Relaxed point defects in Ge3Te2Li2O13 (P-3)

Each is one defect in a periodic cell, named by the atoms that it adds and removes. Nearby atoms may have rearranged, and its site needn't be the most stable one. Unless it was free, the lattice is the bulk crystal's, which may come from another functional.

O in place of one Ge atom (Ge11Li8O53Te8, charge -2), loosely relaxed in r2SCAN:
80
Lattice="9.8531 0 0 4.9266 8.5331 0 0 0 10.9175" pbc="T T T"
Ge 4.922 0.002 0.01
Ge 7.403 4.253 0.031
Ge 12.295 4.31 0.031
Ge 9.808 0.003 0.097
O 4.153 1.413 1.037
O 6.534 2.919 1.042
O 11.477 3.011 1.048
O 4.055 4.242 1.035
O 11.593 5.736 1.041
O 8.948 7.198 1.037
O 11.36 8.468 1.046
O 9.076 1.411 1.07
O 8.954 4.162 1.074
O 6.644 5.674 1.1
O 13.93 7.206 1.14
O 6.454 8.474 1.161
Li 9.838 5.681 1.921
Te 4.9 2.855 2.004
Te 9.875 2.805 2.115
Li 4.872 5.693 2.085
Te 7.39 7.135 2.096
Te 12.281 7.162 2.135
Li 2.412 1.443 2.171
Li 7.397 1.392 2.15
O 5.674 1.564 3.218
O 3.395 2.842 3.216
O 5.654 4.194 3.2
O 10.535 4.345 3.197
O 8.188 5.771 3.242
O 10.599 6.989 3.193
O 10.767 1.753 3.273
O 8.267 2.832 3.269
O 13.055 5.739 3.254
O 8.165 8.475 3.263
O 12.709 8.466 3.311
O 5.924 6.84 3.603
Ge 12.227 4.226 3.708
Ge 7.358 4.267 3.722
Ge 9.909 8.528 3.718
O 5.102 7.843 4.164
O 2.439 4.143 5.446
O 5.787 8.383 5.387
O 4.972 0.093 5.451
O 7.236 4.335 5.452
Ge 5.036 8.467 7.038
Ge 4.912 0.016 7.169
Ge 2.465 4.239 7.161
Ge 7.372 4.266 7.166
O 6.641 0.052 7.648
O 8.958 1.35 7.551
O 6.621 2.71 7.624
O 9.099 4.346 7.624
O 11.386 5.7 7.629
O 4.168 7.003 7.61
O 9.055 7.004 7.635
O 1.75 0.066 7.739
O 3.989 1.456 7.682
O 1.659 2.729 7.687
O 4.186 4.351 7.653
O 6.473 5.724 7.687
Te 7.412 1.39 8.844
Li 12.311 7.106 8.839
Te 2.452 1.433 8.922
Li 4.938 2.838 8.863
Li 9.862 2.83 8.859
Te 4.931 5.697 8.886
Te 9.846 5.687 8.854
Li 7.384 7.115 8.918
O 8.289 0.038 9.814
O 3.356 0.058 9.842
O 5.774 1.322 9.787
O 3.203 2.91 9.818
O 8.136 2.866 9.771
O 5.833 4.322 9.82
O 10.74 4.338 9.804
O 3.287 5.615 9.8
O 8.224 5.577 9.818
O 10.568 7.145 9.791
O 0.828 1.329 9.873
O 5.639 7.145 9.863

O in place of one Ge atom (Ge11Li8O53Te8, charge -4), loosely relaxed in r2SCAN:
80
Lattice="9.8531 0 0 4.9266 8.5331 0 0 0 10.9175" pbc="T T T"
Ge 7.414 4.282 0.036
Ge 12.314 4.335 0.034
Ge 9.895 8.519 0.063
Ge 14.771 8.532 0.095
O 13.873 7.136 0.944
O 4.185 1.431 1.026
O 6.539 2.934 1.038
O 11.491 3.025 1.043
O 4.083 4.241 1.012
O 8.967 7.154 0.986
O 9.075 1.364 1.138
O 8.974 4.153 1.086
O 6.725 5.665 1.065
O 11.667 5.725 1.071
O 6.508 8.514 1.102
O 11.37 8.454 1.168
Li 9.89 5.669 1.877
Te 4.91 2.874 2.011
Li 4.962 5.698 2.003
Te 9.889 2.794 2.122
Te 7.426 7.173 2.11
Li 2.477 1.418 2.187
Li 7.373 1.418 2.17
Te 12.419 7.117 2.252
O 3.401 2.834 3.207
O 5.665 4.242 3.17
O 10.492 4.328 3.203
O 10.65 6.815 3.153
O 8.41 8.456 3.201
O 5.671 1.683 3.256
O 10.847 1.794 3.273
O 8.272 2.816 3.257
O 13.079 5.623 3.321
O 8.151 5.781 3.326
O 5.796 6.926 3.329
O 4.664 7.738 3.271
O 12.271 8.521 3.541
Ge 12.17 4.142 3.726
Ge 7.358 4.253 3.718
Ge 10.257 8.482 3.674
O 5.011 0.038 5.415
O 0.191 0.303 5.404
O 2.346 4.059 5.467
O 7.207 4.177 5.456
Ge 0.059 0.081 7.03
Ge 4.961 0.048 7.131
Ge 2.471 4.232 7.175
Ge 7.375 4.262 7.17
O 4.201 4.379 7.602
O 9.107 4.377 7.606
O 11.397 5.709 7.613
O 9.094 7.044 7.635
O 6.664 0.092 7.675
O 4.015 1.465 7.674
O 1.665 2.739 7.732
O 6.594 2.746 7.695
O 6.49 5.739 7.651
O 4.18 7.073 7.691
O 1.741 0.074 7.804
O 8.949 1.482 7.765
Te 9.866 5.717 8.843
Te 2.466 1.419 8.94
Te 7.424 1.427 8.907
Li 9.865 2.845 8.913
Li 4.939 2.861 8.875
Te 4.94 5.744 8.86
Li 7.401 7.138 8.907
Li 12.348 7.143 8.857
O 3.283 5.585 9.745
O 3.41 0.065 9.848
O 5.784 1.332 9.836
O 3.215 2.914 9.815
O 8.131 2.918 9.834
O 5.833 4.36 9.793
O 10.743 4.368 9.809
O 8.244 5.598 9.783
O 10.613 7.153 9.805
O 8.267 0.069 9.887
O 0.849 1.358 9.923
O 5.683 7.142 9.879

O in place of one Ge atom (Ge11Li8O53Te8, charge +3, atomic moments summing to 0.9 μB), loosely relaxed in r2SCAN:
80
Lattice="9.8531 0 0 4.9266 8.5331 0 0 0 10.9175" pbc="T T T"
O 0.363 0.496 0.527
O 6.8 0.046 0.552
O 6.444 5.952 0.684
O 8.828 7.29 0.927
O 11.542 5.592 1.044
O 1.646 0.376 1.106
O 4.27 1.312 1.136
O 6.634 2.941 1.129
O 8.991 4.14 1.063
O 4.037 4.169 1.052
O 4.131 7.028 1.069
O 9.3 1.344 1.203
O 11.498 2.928 1.184
Li 9.783 5.804 1.737
Te 12.418 7.021 1.933
Te 4.946 2.854 2.012
Li 4.879 5.689 2.113
Te 7.333 7.275 2.057
Li 7.42 1.447 2.158
Te 9.929 2.967 2.223
Li 2.488 1.555 2.388
O 10.708 7.291 2.767
O 8.052 5.753 2.934
O 5.675 4.26 3.154
O 5.815 7.199 3.218
O 13.007 8.478 3.174
O 5.767 1.586 3.251
O 3.453 2.852 3.303
O 8.327 2.879 3.323
O 13.087 5.828 3.273
O 8.161 8.486 3.306
O 10.588 1.55 3.432
O 10.644 4.275 3.398
Ge 4.989 0.052 3.71
Ge 2.543 4.303 3.822
Ge 7.34 4.314 3.757
Ge 9.72 0.022 3.867
O 7.332 4.614 5.443
O 10.095 8.2 5.373
O 2.728 4.527 5.499
O 14.46 8.186 5.55
Ge 7.38 4.3 7.147
Ge 9.827 8.416 7.075
Ge 2.514 4.334 7.183
Ge 4.941 8.457 7.234
O 1.755 0.064 7.482
O 4.008 1.386 7.485
O 1.719 2.776 7.483
O 6.615 2.734 7.584
O 9.099 4.287 7.637
O 4.222 4.396 7.715
O 11.417 5.746 7.712
O 9.02 6.931 7.652
O 11.515 8.52 7.687
O 8.835 1.276 7.78
O 6.457 5.7 7.802
O 4.308 7.164 8.289
Li 4.87 2.817 8.635
Te 2.457 1.445 8.69
Te 7.232 1.379 8.839
Li 9.806 2.799 8.772
Te 9.852 5.627 8.849
Li 7.431 7.064 8.846
Li 12.295 7.029 9.038
Te 4.984 5.545 9.064
O 0.797 1.292 9.519
O 3.243 0.067 9.72
O 5.565 1.419 9.715
O 8.162 2.691 9.828
O 3.186 2.823 9.78
O 10.743 4.251 9.795
O 8.247 5.456 9.841
O 5.859 4.09 9.865
O 3.31 5.514 9.909
O 10.474 7.102 9.861
O 7.716 0.007 10.296
O 6.021 6.702 10.401
Ge 4.764 0.063 10.727
Ge 7.488 4.06 10.816
Ge 2.435 4.183 10.898

O in place of one Ge atom (Ge11Li8O53Te8, charge +1, atomic moments summing to 2.5 μB), loosely relaxed in r2SCAN:
80
Lattice="9.8531 0 0 4.9266 8.5331 0 0 0 10.9175" pbc="T T T"
Ge 14.741 8.53 0.002
O 4.19 1.386 1.04
O 11.456 2.972 1.04
O 9.119 7.169 1.007
O 11.421 8.483 1.017
O 9.12 1.36 1.132
O 6.557 2.943 1.054
O 4.026 4.238 1.057
O 8.945 4.239 1.057
O 6.624 5.696 1.071
O 11.543 5.668 1.054
O 13.951 7.241 1.151
O 6.428 8.445 1.208
Te 7.526 7.109 1.908
Te 4.91 2.855 1.988
Te 9.836 2.884 2.02
Te 12.268 7.112 2.009
Li 2.437 1.443 2.053
Li 7.371 1.438 2.067
Li 4.885 5.694 2.064
Li 9.875 5.669 2.074
O 5.693 1.543 3.217
O 10.631 1.562 3.172
O 3.373 2.812 3.198
O 8.295 2.857 3.23
O 5.644 4.198 3.209
O 8.13 5.833 3.228
O 13.057 5.795 3.219
O 8.113 8.442 3.178
O 12.912 8.483 3.213
O 10.592 4.181 3.276
O 10.753 7.122 3.264
Ge 4.891 0.036 3.734
Ge 2.468 4.263 3.728
Ge 7.352 4.273 3.718
O 5.692 6.918 3.812
O 4.891 7.345 4.714
O 4.806 0.066 5.446
O 2.54 4.198 5.446
O 7.318 4.416 5.431
O 5.479 8.434 5.421
Ge 7.389 4.299 7.148
Ge 4.907 0.012 7.163
Ge 2.468 4.251 7.165
Ge 4.995 8.494 7.19
O 6.641 0.087 7.616
O 8.96 1.407 7.587
O 6.629 2.751 7.621
O 9.103 4.351 7.643
O 11.391 5.706 7.633
O 4.149 6.998 7.633
O 1.759 0.078 7.722
O 4.007 1.456 7.705
O 1.676 2.732 7.688
O 4.182 4.346 7.679
O 6.462 5.734 7.688
O 9.056 7.012 7.654
Te 7.411 1.423 8.816
Li 9.871 2.849 8.843
Li 4.938 2.851 8.831
Li 12.312 7.11 8.802
Te 2.473 1.434 8.913
Te 4.924 5.687 8.884
Te 9.855 5.692 8.854
Li 7.395 7.113 8.876
O 8.283 0.058 9.799
O 5.789 1.362 9.786
O 3.217 2.895 9.843
O 8.154 2.855 9.806
O 5.819 4.318 9.835
O 10.742 4.331 9.81
O 3.295 5.63 9.836
O 8.223 5.598 9.826
O 5.647 7.152 9.846
O 10.608 7.158 9.778
O 3.352 0.055 9.872
O 0.841 1.327 9.879
Ge 4.979 0.036 10.846
Ge 7.393 4.239 10.87
Ge 12.306 4.281 10.895

O in place of one Ge atom (Ge11Li8O53Te8, charge -1, atomic moments summing to 0.9 μB), loosely relaxed in r2SCAN:
80
Lattice="9.8531 0 0 4.9266 8.5331 0 0 0 10.9175" pbc="T T T"
Ge 7.387 4.251 0.007
Ge 12.295 4.305 0.027
Ge 14.734 8.523 0.064
O 4.16 1.405 1.041
O 8.977 7.189 1.035
O 11.37 8.47 1.049
O 9.083 1.396 1.078
O 6.538 2.927 1.056
O 11.462 2.98 1.057
O 4.041 4.231 1.052
O 8.943 4.185 1.069
O 6.63 5.68 1.098
O 11.593 5.708 1.079
O 13.926 7.206 1.12
O 6.45 8.47 1.161
Te 4.9 2.847 2.012
Li 9.851 5.676 1.969
Li 2.425 1.437 2.124
Li 7.388 1.395 2.14
Te 9.843 2.825 2.064
Li 4.867 5.697 2.059
Te 7.409 7.126 2.06
Te 12.289 7.166 2.123
O 5.669 1.548 3.226
O 3.372 2.832 3.214
O 5.648 4.195 3.211
O 10.571 4.246 3.232
O 8.169 5.779 3.237
O 10.627 7.002 3.214
O 8.144 8.466 3.241
O 10.716 1.676 3.275
O 8.282 2.832 3.258
O 13.081 5.768 3.27
O 12.768 8.465 3.294
O 5.875 6.944 3.539
Ge 7.356 4.263 3.726
Ge 12.282 4.26 3.735
Ge 9.878 8.522 3.731
O 5.21 8.052 4.099
O 7.272 4.353 5.45
O 5.841 8.323 5.405
O 4.896 0.084 5.455
O 2.454 4.128 5.461
Ge 5.024 8.477 7.06
Ge 4.9 0.01 7.173
Ge 2.462 4.239 7.177
Ge 7.378 4.27 7.164
O 8.949 1.361 7.532
O 6.631 0.057 7.64
O 6.617 2.72 7.629
O 9.099 4.34 7.642
O 11.385 5.697 7.641
O 4.165 7.005 7.601
O 1.744 0.062 7.732
O 3.986 1.454 7.695
O 1.655 2.729 7.699
O 4.184 4.345 7.664
O 6.471 5.719 7.692
O 9.049 7.001 7.651
Te 7.401 1.394 8.832
Li 12.307 7.106 8.829
Te 2.452 1.43 8.92
Li 4.931 2.838 8.866
Li 9.859 2.833 8.866
Te 4.927 5.692 8.88
Te 9.845 5.686 8.859
Li 7.383 7.111 8.907
O 8.288 0.043 9.799
O 5.774 1.325 9.795
O 3.194 2.904 9.836
O 8.133 2.856 9.784
O 5.819 4.32 9.831
O 10.736 4.337 9.824
O 3.287 5.617 9.809
O 8.22 5.578 9.827
O 10.577 7.141 9.801
O 3.347 0.055 9.853
O 0.822 1.322 9.872
O 5.639 7.142 9.855
Ge 4.933 0.004 10.914

O in place of one Ge atom (Ge11Li8O53Te8, charge -3, atomic moments summing to 0.9 μB), loosely relaxed in r2SCAN:
80
Lattice="9.8531 0 0 4.9266 8.5331 0 0 0 10.9175" pbc="T T T"
Ge 4.928 0.012 0.002
Ge 7.404 4.28 0.036
Ge 9.836 0.009 0.12
O 4.166 1.426 1.028
O 6.538 2.934 1.037
O 11.496 3.012 1.031
O 4.058 4.247 1.016
O 11.598 5.708 0.99
O 8.984 7.162 0.955
O 9.087 1.384 1.126
O 8.973 4.144 1.067
O 6.707 5.677 1.089
O 11.345 8.462 1.076
O 13.905 7.237 1.215
O 6.489 8.467 1.174
Li 9.845 5.626 1.839
Te 4.905 2.875 1.989
Li 4.929 5.706 2.049
Te 9.903 2.805 2.116
Te 7.492 7.141 2.097
Te 12.236 7.097 2.129
Li 2.467 1.416 2.204
Li 7.397 1.406 2.156
O 10.556 6.836 3.098
O 5.689 1.659 3.23
O 3.41 2.856 3.213
O 5.661 4.229 3.171
O 10.538 4.345 3.182
O 13.055 5.718 3.238
O 8.386 8.456 3.214
O 10.839 1.784 3.266
O 8.283 2.823 3.258
O 8.224 5.737 3.262
O 12.333 8.444 3.428
O 6.012 6.839 3.476
O 5.004 7.711 3.642
Ge 12.217 4.207 3.706
Ge 7.363 4.257 3.716
Ge 10.22 8.496 3.682
O 5.089 0.009 5.422
O 9.99 0.411 5.408
O 2.433 4.175 5.443
O 7.2 4.248 5.451
Ge 9.881 0.065 7.032
Ge 4.966 0.028 7.138
Ge 2.468 4.247 7.162
Ge 7.363 4.264 7.169
O 4 1.445 7.648
O 4.187 4.38 7.636
O 9.095 4.369 7.605
O 11.392 5.713 7.616
O 9.076 7.034 7.621
O 6.671 0.086 7.686
O 1.661 2.736 7.683
O 6.601 2.738 7.687
O 6.476 5.74 7.673
O 4.177 7.062 7.686
O 1.71 0.062 7.779
O 8.947 1.461 7.782
Li 4.936 2.861 8.849
Te 9.852 5.708 8.836
Te 2.451 1.419 8.907
Te 7.416 1.418 8.924
Li 9.855 2.84 8.907
Te 4.929 5.737 8.884
Li 7.382 7.132 8.915
Li 12.33 7.131 8.855
O 3.371 0.064 9.834
O 5.759 1.346 9.816
O 3.213 2.904 9.788
O 8.125 2.908 9.835
O 10.74 4.348 9.779
O 5.824 4.357 9.814
O 3.289 5.619 9.799
O 8.234 5.593 9.793
O 10.587 7.157 9.779
O 8.264 0.048 9.91
O 0.856 1.347 9.92
O 5.648 7.142 9.924
Ge 12.309 4.289 10.912

Li in place of one O atom (Ge12Li9O51Te8, charge +1), loosely relaxed in r2SCAN:
80
Lattice="9.8531 0 0 4.9266 8.5331 0 0 0 10.9175" pbc="T T T"
Ge 2.497 4.214 0.013
Ge 14.742 8.51 0.03
Li 9.881 5.686 0.344
O 4.214 1.376 1.039
O 4.084 4.216 1.04
O 6.693 5.592 1.036
O 6.528 8.407 1.034
O 9.11 1.32 1.067
O 1.722 2.916 1.063
O 6.614 2.941 1.056
O 13.91 7.13 1.067
O 9.063 7.168 1.124
O 11.42 8.411 1.074
O 11.536 5.589 1.182
Li 2.445 1.4 2.013
Te 4.938 2.832 2.001
Te 9.842 2.906 1.971
Te 7.396 7.068 2.028
Li 7.441 1.396 2.084
Li 4.919 5.677 2.083
Te 12.325 7.083 2.083
Li 9.947 5.66 3.02
O 10.648 1.546 3.141
O 5.762 1.529 3.183
O 3.426 2.737 3.173
O 5.626 4.179 3.2
O 8.144 5.673 3.171
O 5.862 7.074 3.215
O 8.137 8.406 3.233
O 13.117 5.763 3.274
O 13.096 8.426 3.257
O 8.262 2.767 3.402
O 10.85 7.174 3.394
O 10.698 4.085 3.491
Ge 0.042 0.037 3.693
Ge 4.911 0.073 3.739
Ge 2.566 4.18 3.776
Ge 7.311 4.181 3.78
O 0.158 0.083 5.422
O 4.801 0.214 5.452
O 2.877 4.044 5.473
O 7.117 4.557 5.464
Ge 0.008 0.004 7.133
Ge 2.497 4.169 7.14
Ge 7.278 4.261 7.149
Ge 4.877 0.032 7.156
O 8.901 1.433 7.648
O 6.568 2.701 7.64
O 9.02 4.307 7.612
O 11.366 5.621 7.566
O 4.106 7.021 7.621
O 9.042 6.991 7.605
O 1.699 0.041 7.714
O 6.589 0.038 7.671
O 3.951 1.453 7.697
O 1.616 2.728 7.708
O 4.184 4.347 7.689
O 6.471 5.711 7.807
Te 9.829 5.639 8.731
Li 4.878 2.809 8.804
Te 2.431 1.392 8.906
Te 7.377 1.387 8.855
Li 9.831 2.815 8.89
Te 4.838 5.716 8.856
Li 7.355 7.089 8.94
Li 12.255 7.103 8.853
O 3.363 0.018 9.833
O 8.254 0.025 9.808
O 5.763 1.318 9.831
O 3.191 2.865 9.806
O 8.081 2.899 9.817
O 5.652 4.277 9.792
O 13.06 5.593 9.815
O 10.523 7.032 9.846
O 0.809 1.314 9.856
O 10.648 4.364 9.91
O 8.297 5.529 9.945
O 5.607 7.104 9.863
Ge 7.146 4.241 10.751
Ge 9.858 8.531 10.906

Li in place of one O atom (Ge12Li9O51Te8, charge +3), loosely relaxed in r2SCAN:
80
Lattice="9.8531 0 0 4.9266 8.5331 0 0 0 10.9175" pbc="T T T"
Ge 12.28 4.267 0.011
Ge 9.838 8.494 0
Ge 14.714 8.496 0.006
O 11.407 2.9 1.046
O 6.613 5.669 1.033
O 4.178 1.359 1.053
O 6.534 2.917 1.063
O 3.97 4.198 1.116
O 8.947 4.18 1.058
O 11.543 5.65 1.109
O 8.997 7.163 1.071
O 11.421 8.422 1.082
O 9.13 1.254 1.23
O 13.959 7.254 1.232
O 6.343 8.452 1.196
Li 2.466 1.421 1.997
Te 4.906 2.816 2.006
Li 9.814 5.659 2.039
Li 7.327 1.412 2.103
Te 9.838 2.894 2.096
Li 4.906 5.622 2.121
Te 7.407 7.032 2.068
Te 12.212 7.067 2.136
Ge 14.759 8.51 2.759
O 5.707 1.504 3.224
O 3.366 2.737 3.236
O 8.283 2.802 3.238
O 5.627 4.156 3.231
O 8.176 5.723 3.232
O 8.101 8.446 3.196
O 10.589 1.529 3.282
O 10.602 4.21 3.277
O 13.049 5.758 3.332
O 5.87 7.079 3.271
O 13.042 8.379 3.303
O 10.705 7.077 3.356
Ge 4.867 0.024 3.745
Ge 7.334 4.223 3.749
Ge 2.47 4.199 3.764
O 4.524 0.311 5.449
Li 3.058 1.765 5.523
O 2.526 3.758 5.471
O 7.34 4.281 5.454
Ge 9.805 8.512 7.147
Ge 12.242 4.234 7.165
Ge 7.369 4.282 7.159
O 1.683 0.128 7.649
O 6.586 0.077 7.606
O 8.849 1.401 7.636
O 11.345 5.7 7.597
O 4.134 6.958 7.638
O 9.03 6.988 7.631
O 3.966 1.453 7.663
O 1.632 2.716 7.72
O 6.527 2.777 7.661
O 4.108 4.287 7.656
O 9.08 4.322 7.672
O 6.429 5.697 7.693
Ge 14.741 8.506 8.16
Te 7.299 1.46 8.809
Li 9.801 2.869 8.835
Te 4.87 5.598 8.831
Li 7.391 7.077 8.82
Li 12.254 7.063 8.774
Te 2.48 1.424 8.89
Li 4.887 2.827 8.905
Te 9.816 5.673 8.871
O 8.337 0.025 9.694
O 0.718 1.22 9.73
O 5.567 7.229 9.706
O 5.735 1.296 9.827
O 10.74 4.328 9.819
O 8.193 5.579 9.829
O 10.562 7.135 9.804
O 3.292 0.036 9.871
O 8.095 2.817 9.857
O 3.171 2.852 9.882
O 5.763 4.306 9.857
O 3.285 5.608 9.863
Ge 7.363 4.246 10.906

Li in place of one O atom (Ge12Li9O51Te8, charge -1), loosely relaxed in r2SCAN:
80
Lattice="9.8531 0 0 4.9266 8.5331 0 0 0 10.9175" pbc="T T T"
Ge 14.746 8.503 0.04
Li 9.898 5.73 0.205
O 4.198 1.343 1.027
O 6.624 2.955 1.05
O 4.032 4.224 1.036
O 9.131 1.312 1.102
O 1.731 2.887 1.13
O 6.621 5.61 1.136
O 13.907 7.132 1.108
O 6.524 8.411 1.087
O 11.436 8.434 1.134
O 11.511 5.606 1.231
O 9.057 7.152 1.179
Te 4.925 2.829 1.937
Li 2.447 1.38 2.042
Te 9.852 2.926 1.989
Li 7.452 1.409 2.081
Li 4.904 5.681 2.091
Te 7.397 7.053 2.066
Te 12.305 7.081 2.108
Li 9.939 5.666 2.963
O 5.778 1.549 3.095
O 3.431 2.712 3.136
O 5.583 4.176 3.145
O 10.634 1.557 3.191
O 8.123 5.664 3.261
O 13.116 5.762 3.33
O 5.86 7.087 3.269
O 8.151 8.396 3.314
O 13.088 8.425 3.292
O 10.828 7.181 3.437
O 8.235 2.777 3.461
O 10.72 4.11 3.515
Ge 0.03 0.04 3.727
Ge 4.939 0.124 3.747
Ge 2.592 4.153 3.79
Ge 7.245 4.168 3.809
O 5.091 0.595 5.402
O 2.958 3.784 5.443
O 6.745 4.458 5.446
O 0.135 0.075 5.452
Ge 4.9 0.136 7.066
Ge 2.565 4.136 7.087
Ge 7.23 4.197 7.088
Ge 0.004 0.004 7.169
O 8.957 4.152 7.307
O 11.525 5.626 7.34
O 9.015 7.145 7.265
O 4.13 7.008 7.625
O 1.697 0.044 7.719
O 6.588 0.046 7.703
O 8.899 1.42 7.66
O 3.947 1.511 7.697
O 1.638 2.74 7.739
O 6.51 2.661 7.667
O 4.24 4.323 7.685
O 6.495 5.67 7.841
Te 9.838 5.649 8.519
Li 4.886 2.809 8.837
Te 2.437 1.388 8.915
Te 7.378 1.386 8.875
Li 9.834 2.865 8.912
Te 4.848 5.709 8.872
Li 7.405 7.046 8.946
Li 12.223 7.094 8.882
O 3.356 0.008 9.819
O 8.264 0.021 9.827
O 3.217 2.826 9.844
O 8.081 2.882 9.807
O 5.618 4.274 9.841
O 13.067 5.594 9.802
O 0.814 1.307 9.873
O 5.774 1.356 9.866
O 5.62 7.104 9.879
O 10.526 7.129 9.887
O 10.723 4.334 9.982
O 8.252 5.456 10.074
Ge 7.142 4.269 10.768
Ge 2.445 4.185 10.903
Ge 9.888 8.514 10.883

Li in place of one O atom (Ge12Li9O51Te8, charge +2, atomic moments summing to 0.8 μB), loosely relaxed in r2SCAN:
80
Lattice="9.8531 0 0 4.9266 8.5331 0 0 0 10.9175" pbc="T T T"
Li 9.844 5.641 0.574
O 9.142 1.351 1.049
O 13.921 7.174 1.038
O 6.508 8.405 1.031
O 4.205 1.401 1.077
O 1.755 2.913 1.089
O 6.569 2.936 1.058
O 4.097 4.194 1.058
O 6.701 5.548 1.092
O 11.621 5.585 1.085
O 9.031 7.236 1.056
O 11.407 8.452 1.069
Li 7.435 1.393 1.993
Te 9.938 2.807 2.041
Li 4.927 5.698 2.024
Te 7.425 7.079 2.008
Te 12.304 7.078 2.022
Li 2.483 1.362 2.052
Te 4.935 2.833 2.053
O 8.264 5.714 3.14
O 10.675 1.49 3.199
O 8.284 2.817 3.182
O 13.151 5.782 3.207
O 5.897 7.035 3.221
O 8.149 8.426 3.222
O 13.075 8.428 3.217
O 5.739 1.52 3.274
O 3.427 2.8 3.293
O 10.638 4.136 3.35
O 5.663 4.168 3.29
O 10.802 7.066 3.27
Ge 2.521 4.266 3.733
Ge 7.381 4.254 3.709
Ge 4.943 8.492 3.685
Ge 9.863 8.527 3.716
Li 9.867 5.696 4.415
O 0.09 0.072 5.402
O 7.717 4.475 5.412
O 12.105 4.556 5.432
O 9.784 8.132 5.422
Ge 9.834 0.023 7.112
Ge 12.269 4.246 7.124
Ge 7.375 4.255 7.109
Ge 9.795 8.476 7.132
O 4.145 4.352 7.545
O 6.581 0.052 7.641
O 3.947 1.408 7.566
O 8.894 1.455 7.639
O 1.624 2.735 7.641
O 6.586 2.727 7.58
O 4.087 7.03 7.584
O 1.678 0.046 7.673
O 9.061 4.298 7.721
O 6.459 5.689 7.659
O 11.352 5.673 7.71
O 9 6.963 7.704
Li 4.873 2.814 8.672
Te 2.433 1.399 8.839
Te 7.36 1.398 8.828
Te 9.821 5.649 8.846
Te 4.844 5.709 8.76
Li 9.82 2.822 8.918
Li 7.355 7.097 8.896
Li 12.25 7.105 8.864
O 5.639 4.273 9.709
O 8.252 0.046 9.793
O 3.357 0.063 9.803
O 0.827 1.32 9.831
O 5.733 1.344 9.789
O 3.195 2.873 9.75
O 8.043 2.891 9.835
O 3.254 5.577 9.771
O 5.623 7.075 9.807
O 10.534 7.066 9.887
O 10.637 4.338 9.986
O 8.267 5.523 10.008
Ge 7.085 4.235 10.733
Ge 4.919 0.034 10.887
Ge 2.531 4.228 10.889
Ge 4.91 8.497 10.885

Li in place of one Te atom (Ge12Li9O52Te7, charge -5), loosely relaxed in r2SCAN:
80
Lattice="9.8531 0 0 4.9266 8.5331 0 0 0 10.9175" pbc="T T T"
Ge 4.925 0 0.028
Ge 9.838 0.032 0.123
Ge 12.294 4.237 0.121
Ge 7.424 4.262 0.121
O 6.49 2.838 1.001
O 4.142 4.236 1.014
O 6.576 5.735 1.014
O 11.528 5.759 1.002
O 13.913 7.094 1.015
O 6.613 8.468 1.002
O 4.167 1.383 1.053
O 9.035 7.186 1.056
O 11.425 8.498 1.059
O 9.253 1.209 1.234
O 11.57 3.143 1.234
O 8.739 4.181 1.227
Te 4.92 2.85 2.027
Te 7.388 7.102 2.027
Te 12.323 7.114 2.028
Li 2.199 1.556 2.071
Li 7.636 1.582 2.063
Li 9.868 5.389 2.061
Li 4.926 5.689 2.114
Li 9.85 2.842 2.214
O 5.696 1.521 3.232
O 5.747 4.191 3.161
O 13.073 5.724 3.158
O 5.813 7.148 3.161
O 10.788 7.102 3.241
O 8.15 8.438 3.234
O 3.446 2.828 3.268
O 8.143 5.833 3.264
O 13.043 8.401 3.268
O 0.988 1.534 3.568
O 8.226 2.645 3.564
O 10.494 4.357 3.565
Ge 9.869 0.155 3.67
Ge 7.514 4.174 3.671
Ge 12.173 4.201 3.669
Ge 9.853 8.532 3.684
O 4.921 0.004 5.428
O 2.822 4.258 5.413
O 7.216 4.581 5.415
O 14.59 8.226 5.414
Ge 2.521 4.271 7.098
Ge 7.357 4.316 7.1
Ge 4.9 8.481 7.099
Ge 4.925 0.001 7.15
O 1.696 0.091 7.602
O 6.649 0.089 7.604
O 8.938 1.423 7.616
O 3.987 1.45 7.606
O 1.687 2.765 7.618
O 6.619 2.752 7.604
O 9.078 4.347 7.616
O 11.388 5.692 7.602
O 9.068 6.997 7.605
O 4.212 4.343 7.71
O 6.448 5.745 7.71
O 4.116 6.981 7.711
Te 2.454 1.435 8.86
Te 7.405 1.421 8.86
Li 9.851 2.845 8.893
Li 4.934 2.854 8.864
Te 4.926 5.691 8.95
Te 9.845 5.677 8.86
Li 7.377 7.115 8.863
Li 12.319 7.099 8.863
O 3.379 0.05 9.754
O 8.26 0.049 9.786
O 0.845 1.348 9.8
O 5.742 1.315 9.755
O 3.215 2.865 9.785
O 8.133 2.861 9.799
O 5.864 4.316 9.826
O 10.727 4.325 9.798
O 3.267 5.563 9.828
O 8.227 5.621 9.783
O 5.647 7.189 9.829
O 10.583 7.169 9.756
